Relaxed surfaces of HfNiGa (P-62m)

Miller indices refer to the conventional cell with roughly a = 6.8 Å, c = 3.4 Å. A slab's termination, or an adsorbate's site, needn't be the most stable one. Unless it was free, the lattice is the bulk crystal's, which may come from another functional.

A (11-21) slab (9 Ga, 9 Hf and 9 Ni atoms), relaxed in RPBE with the first 15 atoms held:
27
Lattice="7.7478 0 0 -1.5812 7.5847 0 0 0 21.1093" pbc="T T F"
Ni 6.893 2.31 6.423
Ni 0.855 7.219 6.423
Hf 4.397 1.481 6.662
Ga 5.39 4.347 6.737
Hf 0.552 4.607 6.662
Ga 3.155 6.164 6.737
Ga 1.559 1.918 7.004
Hf 5.931 7.295 7.119
Ni 3.075 3.782 7.471
Ni 5.402 0.292 8.694
Ni -0.817 5.348 8.694
Hf 6.781 2.634 8.935
Hf 1.195 7.175 8.935
Ga 3.918 2.329 9.332
Ga 1.48 4.311 9.332
Hf 4.286 5.272 9.368
Ni 1.53 1.882 9.739
Ga 6.142 7.555 9.898
Ni 5.385 3.49 11.113
Ni 2.318 5.984 11.113
Hf 5.227 0.753 11.358
Hf -0.33 5.271 11.358
Hf 2.741 3.371 11.701
Ga 2.412 0.431 11.925
Ga -0.07 2.449 11.925
Ga 4.607 5.666 12.263
Ni 6.15 7.564 12.269

A (11-21) slab with CO added as an adsorbate (1 C, 9 Ga, 9 Hf, 9 Ni and 1 O atoms), relaxed in RPBE with the first 14 atoms held:
29
Lattice="7.7478 0 0 -1.5812 7.5847 0 0 0 21.1093" pbc="T T F"
Ga 4.64 5.707 6.324
Ni 0.026 0.032 6.388
Ga 2.463 0.398 6.617
Ga -0.113 2.492 6.617
Hf 2.742 3.373 6.873
Hf 5.241 0.77 7.245
Hf -0.316 5.287 7.245
Ni 5.385 3.504 7.479
Ni 2.331 5.987 7.479
Ni 1.528 1.88 8.694
Ga 6.118 7.525 8.749
Hf 4.305 5.295 9.176
Ga 3.918 2.329 9.277
Ga 1.48 4.311 9.277
Ni 5.342 0.243 9.749
Hf 6.779 2.608 9.706
Hf 1.156 7.207 9.674
Ni -0.813 5.333 9.841
Ni 3.105 3.791 11.148
Ga 1.563 1.933 11.533
Hf 5.824 7.375 11.599
Ga 5.438 4.326 11.793
Ga 3.112 6.177 11.759
Hf 0.565 4.659 11.916
Hf 4.411 1.48 12.076
Ni 6.968 2.385 12.248
Ni 0.836 7.249 12.16
C 6.286 0.648 13.196
O 5.392 1.116 13.992

A (11-21) slab with CO added as an adsorbate (1 C, 9 Ga, 9 Hf, 9 Ni and 1 O atoms), relaxed in RPBE with the first 14 atoms held:
29
Lattice="7.7478 0 0 -1.5812 7.5847 0 0 0 21.1093" pbc="T T F"
Ga 4.64 5.707 6.324
Ni 0.026 0.032 6.388
Ga 2.463 0.398 6.617
Ga -0.113 2.492 6.617
Hf 2.742 3.373 6.873
Hf 5.241 0.77 7.245
Hf -0.316 5.287 7.245
Ni 5.385 3.504 7.479
Ni 2.331 5.987 7.479
Ni 1.528 1.88 8.694
Ga 6.118 7.525 8.749
Hf 4.305 5.295 9.176
Ga 3.918 2.329 9.277
Ga 1.48 4.311 9.277
Hf 6.803 2.648 9.647
Hf 1.188 7.2 9.662
Ni 5.401 0.305 9.884
Ni -0.808 5.356 9.885
Ni 3.096 3.77 11.14
Hf 5.938 7.3 11.502
Ga 1.553 1.928 11.56
Ga 5.43 4.319 11.809
Ga 3.134 6.146 11.828
Hf 0.55 4.602 11.948
Hf 4.42 1.47 11.954
Ni 0.858 7.223 12.167
Ni 6.881 2.252 12.393
C 6.76 1.662 14.059
O 6.706 1.33 15.177

A (11-21) slab (9 Ga, 9 Hf and 9 Ni atoms), relaxed in RPBE with the first 14 atoms held:
27
Lattice="7.7478 0 0 -1.5812 7.5847 0 0 0 21.1093" pbc="T T F"
Ga 4.64 5.707 6.324
Ni 0.026 0.032 6.388
Ga 2.463 0.398 6.617
Ga -0.113 2.492 6.617
Hf 2.742 3.373 6.873
Hf 5.241 0.77 7.245
Hf -0.316 5.287 7.245
Ni 5.385 3.504 7.479
Ni 2.331 5.987 7.479
Ni 1.528 1.88 8.694
Ga 6.118 7.525 8.749
Hf 4.305 5.295 9.176
Ga 3.918 2.329 9.277
Ga 1.48 4.311 9.277
Hf 6.801 2.637 9.684
Hf 1.19 7.194 9.682
Ni 5.399 0.288 9.861
Ni -0.821 5.342 9.862
Ni 3.081 3.791 11.136
Hf 5.936 7.299 11.485
Ga 1.569 1.93 11.612
Hf 4.424 1.475 11.933
Ga 5.394 4.35 11.868
Hf 0.543 4.636 11.929
Ga 3.162 6.169 11.867
Ni 6.902 2.319 12.199
Ni 0.867 7.234 12.196
